Relaxed structures from a DFT study of CH3CH2C(C)O adsorbed on Ru(10-15)

They can include metastable forms and reference structures, such as a clean host or a free molecule. Learned potentials proposed many of the starting structures, and made any amorphous part.

A slab (C4H5ORu80), relaxed in rev-vdW-DF2 with the first 40 atoms held:
90
Lattice="12.5651 0 0 -1.1695 10.7792 0 0 0 25" pbc="T T F"
Ru 6.883 0.747 6
Ru 6.591 3.442 6
Ru 6.299 6.136 6
Ru 6.006 8.831 6
Ru 0.308 0.034 6.134
Ru 0.016 2.728 6.134
Ru -0.276 5.423 6.134
Ru -0.569 8.118 6.134
Ru 4.544 1.856 6.803
Ru 4.252 4.551 6.803
Ru 3.96 7.246 6.803
Ru 3.667 9.941 6.803
Ru 10.535 1.143 6.937
Ru 10.242 3.838 6.937
Ru 9.95 6.533 6.937
Ru 9.657 9.227 6.937
Ru 2.498 0.271 7.607
Ru 2.205 2.966 7.607
Ru 1.913 5.661 7.607
Ru 1.621 8.355 7.607
Ru 8.196 2.252 7.741
Ru 7.903 4.947 7.741
Ru 7.611 7.642 7.741
Ru 7.318 10.337 7.741
Ru 0.159 1.381 8.411
Ru -0.134 4.075 8.411
Ru -0.426 6.77 8.411
Ru -0.718 9.465 8.411
Ru 6.149 0.667 8.544
Ru 5.857 3.362 8.544
Ru 5.564 6.057 8.544
Ru 5.272 8.752 8.544
Ru 10.385 2.49 9.214
Ru 10.092 5.185 9.214
Ru 9.8 7.88 9.214
Ru 9.508 10.574 9.214
Ru 3.81 1.777 9.348
Ru 3.518 4.471 9.348
Ru 3.225 7.166 9.348
Ru 2.933 9.861 9.348
Ru 8.333 0.899 9.998
Ru 8.065 3.597 10.027
Ru 7.761 6.296 10.007
Ru 7.471 8.996 10.02
Ru 1.77 0.186 10.106
Ru 1.475 2.89 10.109
Ru 1.181 5.579 10.116
Ru 0.891 8.276 10.115
Ru 6.002 2.011 10.798
Ru 5.704 4.718 10.793
Ru 5.408 7.394 10.798
Ru 5.129 10.098 10.793
Ru 11.996 1.306 10.946
Ru 11.382 6.689 10.935
Ru 11.68 3.983 10.951
Ru 11.09 9.396 10.957
Ru 3.925 0.418 11.639
Ru 3.633 3.129 11.639
Ru 3.348 5.823 11.636
Ru 3.056 8.5 11.637
Ru 9.326 5.113 11.739
Ru 9.039 7.802 11.738
Ru 9.642 2.454 11.766
Ru 8.785 10.456 11.788
Ru 1.637 1.532 12.304
Ru 1.283 4.219 12.338
Ru 0.987 6.918 12.321
Ru 0.701 9.621 12.329
Ru 7.228 3.545 12.473
Ru 6.971 6.209 12.472
Ru 6.653 8.865 12.477
Ru 7.475 0.815 12.582
Ru 11.983 2.665 13.129
Ru 11.593 5.373 13.085
Ru 11.315 8.03 13.087
Ru 11.093 10.743 13.12
C 9.355 0.994 13.22
Ru 5.293 1.946 13.233
Ru 5.014 4.638 13.23
Ru 4.728 7.325 13.237
Ru 4.423 10.016 13.231
C 10.052 1.609 14.301
O 11.306 1.197 14.583
H 8.417 2.792 14.968
H 10.394 4.338 15.078
C 9.383 2.439 15.366
C 10.216 3.602 15.893
H 9.148 1.744 16.195
H 11.19 3.269 16.277
H 9.684 4.131 16.696

A slab (C4H5ORu80), relaxed in rev-vdW-DF2 with the first 40 atoms held:
90
Lattice="12.5651 0 0 -1.1695 10.7792 0 0 0 25" pbc="T T F"
Ru 6.883 0.747 6
Ru 6.591 3.442 6
Ru 6.299 6.136 6
Ru 6.006 8.831 6
Ru 0.308 0.034 6.134
Ru 0.016 2.728 6.134
Ru -0.276 5.423 6.134
Ru -0.569 8.118 6.134
Ru 4.544 1.856 6.803
Ru 4.252 4.551 6.803
Ru 3.96 7.246 6.803
Ru 3.667 9.941 6.803
Ru 10.535 1.143 6.937
Ru 10.242 3.838 6.937
Ru 9.95 6.533 6.937
Ru 9.657 9.227 6.937
Ru 2.498 0.271 7.607
Ru 2.205 2.966 7.607
Ru 1.913 5.661 7.607
Ru 1.621 8.355 7.607
Ru 8.196 2.252 7.741
Ru 7.903 4.947 7.741
Ru 7.611 7.642 7.741
Ru 7.318 10.337 7.741
Ru 0.159 1.381 8.411
Ru -0.134 4.075 8.411
Ru -0.426 6.77 8.411
Ru -0.718 9.465 8.411
Ru 6.149 0.667 8.544
Ru 5.857 3.362 8.544
Ru 5.564 6.057 8.544
Ru 5.272 8.752 8.544
Ru 10.385 2.49 9.214
Ru 10.092 5.185 9.214
Ru 9.8 7.88 9.214
Ru 9.508 10.574 9.214
Ru 3.81 1.777 9.348
Ru 3.518 4.471 9.348
Ru 3.225 7.166 9.348
Ru 2.933 9.861 9.348
Ru 8.346 0.906 10.007
Ru 8.064 3.604 10.026
Ru 7.746 6.3 9.997
Ru 7.473 8.985 10.019
Ru 1.768 0.191 10.114
Ru 1.474 2.888 10.117
Ru 1.183 5.578 10.111
Ru 0.89 8.281 10.105
Ru 5.994 2.006 10.798
Ru 5.713 4.714 10.796
Ru 5.415 7.405 10.795
Ru 5.117 10.108 10.794
Ru 11.966 1.296 10.933
Ru 11.409 6.685 10.947
Ru 11.678 4.005 10.951
Ru 11.093 9.371 10.956
Ru 3.935 0.434 11.633
Ru 3.64 3.112 11.638
Ru 3.338 5.811 11.639
Ru 3.047 8.52 11.644
Ru 9.623 2.397 11.743
Ru 8.747 10.487 11.739
Ru 9.36 5.059 11.758
Ru 9.068 7.84 11.784
Ru 1.569 1.538 12.321
Ru 1.283 4.233 12.336
Ru 1.045 6.941 12.307
Ru 0.701 9.612 12.329
Ru 7.555 0.821 12.473
Ru 7.238 3.48 12.474
Ru 6.642 8.938 12.476
Ru 6.896 6.199 12.582
Ru 11.894 2.633 13.081
Ru 11.679 5.346 13.14
Ru 11.381 8.056 13.12
Ru 11.017 10.755 13.086
Ru 5.312 1.936 13.236
Ru 5.004 4.625 13.232
C 8.774 6.421 13.214
Ru 4.715 7.335 13.233
Ru 4.43 10.027 13.232
C 9.589 5.984 14.301
O 10.715 6.673 14.587
H 8.489 4.265 14.925
C 9.106 5.056 15.383
H 9.979 4.574 15.851
H 7.401 6.283 15.963
C 8.288 5.828 16.428
H 8.888 6.627 16.887
H 7.952 5.148 17.224

A slab (C4H5ORu80), relaxed in rev-vdW-DF2 with the first 40 atoms held:
90
Lattice="12.5651 0 0 -1.1695 10.7792 0 0 0 25" pbc="T T F"
Ru 6.883 0.747 6
Ru 6.591 3.442 6
Ru 6.299 6.136 6
Ru 6.006 8.831 6
Ru 0.308 0.034 6.134
Ru 0.016 2.728 6.134
Ru -0.276 5.423 6.134
Ru -0.569 8.118 6.134
Ru 4.544 1.856 6.803
Ru 4.252 4.551 6.803
Ru 3.96 7.246 6.803
Ru 3.667 9.941 6.803
Ru 10.535 1.143 6.937
Ru 10.242 3.838 6.937
Ru 9.95 6.533 6.937
Ru 9.657 9.227 6.937
Ru 2.498 0.271 7.607
Ru 2.205 2.966 7.607
Ru 1.913 5.661 7.607
Ru 1.621 8.355 7.607
Ru 8.196 2.252 7.741
Ru 7.903 4.947 7.741
Ru 7.611 7.642 7.741
Ru 7.318 10.337 7.741
Ru 0.159 1.381 8.411
Ru -0.134 4.075 8.411
Ru -0.426 6.77 8.411
Ru -0.718 9.465 8.411
Ru 6.149 0.667 8.544
Ru 5.857 3.362 8.544
Ru 5.564 6.057 8.544
Ru 5.272 8.752 8.544
Ru 10.385 2.49 9.214
Ru 10.092 5.185 9.214
Ru 9.8 7.88 9.214
Ru 9.508 10.574 9.214
Ru 3.81 1.777 9.348
Ru 3.518 4.471 9.348
Ru 3.225 7.166 9.348
Ru 2.933 9.861 9.348
Ru 8.345 0.906 10.008
Ru 8.042 3.602 10.013
Ru 7.761 6.293 10.01
Ru 7.476 8.99 10.012
Ru 1.767 0.186 10.11
Ru 1.476 2.883 10.117
Ru 1.187 5.583 10.119
Ru 0.889 8.278 10.109
Ru 5.996 2.011 10.796
Ru 5.701 4.714 10.797
Ru 5.418 7.412 10.795
Ru 5.128 10.096 10.797
Ru 11.982 1.304 10.947
Ru 11.701 3.995 10.915
Ru 11.393 6.682 10.942
Ru 11.084 9.383 10.947
Ru 3.927 0.427 11.647
Ru 3.629 3.124 11.638
Ru 3.05 8.513 11.636
Ru 9.635 2.41 11.749
Ru 3.339 5.809 11.654
Ru 9.043 7.79 11.744
Ru 8.749 10.499 11.74
Ru 9.346 5.097 11.757
Ru 1.623 1.507 12.319
Ru 1.289 4.234 12.325
Ru 1.028 6.947 12.318
Ru 0.687 9.617 12.329
Ru 7.533 0.797 12.468
Ru 7.24 3.519 12.51
Ru 6.943 6.233 12.47
Ru 6.681 8.906 12.474
Ru 11.874 2.657 13.11
Ru 11.579 5.351 13.095
Ru 11.332 8.025 13.084
Ru 11.034 10.748 13.084
Ru 5.283 1.919 13.232
Ru 4.985 4.65 13.234
Ru 4.727 7.332 13.226
Ru 4.437 10.024 13.227
C 10.115 3.822 13.364
O 8.039 3.573 14.474
C 9.313 3.602 14.542
H 11.729 2.299 15.263
H 11.982 4.052 15.655
C 11.421 3.147 15.935
C 9.914 3.353 15.906
H 9.391 2.477 16.323
H 9.627 4.204 16.549
H 11.766 2.838 16.933

A slab (C4H5ORu80), relaxed in rev-vdW-DF2 with the first 40 atoms held:
90
Lattice="12.5651 0 0 -1.1695 10.7792 0 0 0 25" pbc="T T F"
Ru 6.883 0.747 6
Ru 6.591 3.442 6
Ru 6.299 6.136 6
Ru 6.006 8.831 6
Ru 0.308 0.034 6.134
Ru 0.016 2.728 6.134
Ru -0.276 5.423 6.134
Ru -0.569 8.118 6.134
Ru 4.544 1.856 6.803
Ru 4.252 4.551 6.803
Ru 3.96 7.246 6.803
Ru 3.667 9.941 6.803
Ru 10.535 1.143 6.937
Ru 10.242 3.838 6.937
Ru 9.95 6.533 6.937
Ru 9.657 9.227 6.937
Ru 2.498 0.271 7.607
Ru 2.205 2.966 7.607
Ru 1.913 5.661 7.607
Ru 1.621 8.355 7.607
Ru 8.196 2.252 7.741
Ru 7.903 4.947 7.741
Ru 7.611 7.642 7.741
Ru 7.318 10.337 7.741
Ru 0.159 1.381 8.411
Ru -0.134 4.075 8.411
Ru -0.426 6.77 8.411
Ru -0.718 9.465 8.411
Ru 6.149 0.667 8.544
Ru 5.857 3.362 8.544
Ru 5.564 6.057 8.544
Ru 5.272 8.752 8.544
Ru 10.385 2.49 9.214
Ru 10.092 5.185 9.214
Ru 9.8 7.88 9.214
Ru 9.508 10.574 9.214
Ru 3.81 1.777 9.348
Ru 3.518 4.471 9.348
Ru 3.225 7.166 9.348
Ru 2.933 9.861 9.348
Ru 8.349 0.912 10.02
Ru 8.041 3.594 9.998
Ru 7.773 6.292 10.027
Ru 7.469 8.991 10.007
Ru 1.768 0.192 10.115
Ru 1.478 2.881 10.106
Ru 1.183 5.585 10.109
Ru 0.889 8.274 10.116
Ru 6.007 2.014 10.793
Ru 5.709 4.705 10.798
Ru 5.412 7.413 10.793
Ru 5.115 10.089 10.798
Ru 11.703 4.001 10.946
Ru 11.09 9.384 10.935
Ru 11.967 1.311 10.957
Ru 11.388 6.678 10.95
Ru 3.933 0.415 11.637
Ru 3.633 3.113 11.639
Ru 3.341 5.824 11.639
Ru 3.056 8.518 11.636
Ru 9.034 7.808 11.739
Ru 8.747 10.497 11.738
Ru 9.662 2.372 11.788
Ru 9.35 5.149 11.766
Ru 1.578 1.537 12.329
Ru 1.345 4.226 12.304
Ru 0.991 6.914 12.338
Ru 0.695 9.613 12.321
Ru 7.53 0.781 12.477
Ru 6.935 6.239 12.473
Ru 6.678 8.904 12.472
Ru 7.183 3.51 12.582
Ru 11.97 2.658 13.12
Ru 11.692 5.361 13.129
Ru 11.301 8.068 13.086
Ru 11.022 10.725 13.087
Ru 5.3 1.932 13.231
C 9.062 3.689 13.221
Ru 5 4.641 13.233
Ru 4.722 7.333 13.23
Ru 4.436 10.02 13.237
C 9.761 4.309 14.299
O 11.015 3.896 14.582
H 8.128 5.495 14.964
H 10.109 7.036 15.068
C 9.093 5.141 15.363
C 9.928 6.304 15.887
H 8.856 4.448 16.194
H 10.901 5.97 16.273
H 9.397 6.837 16.688
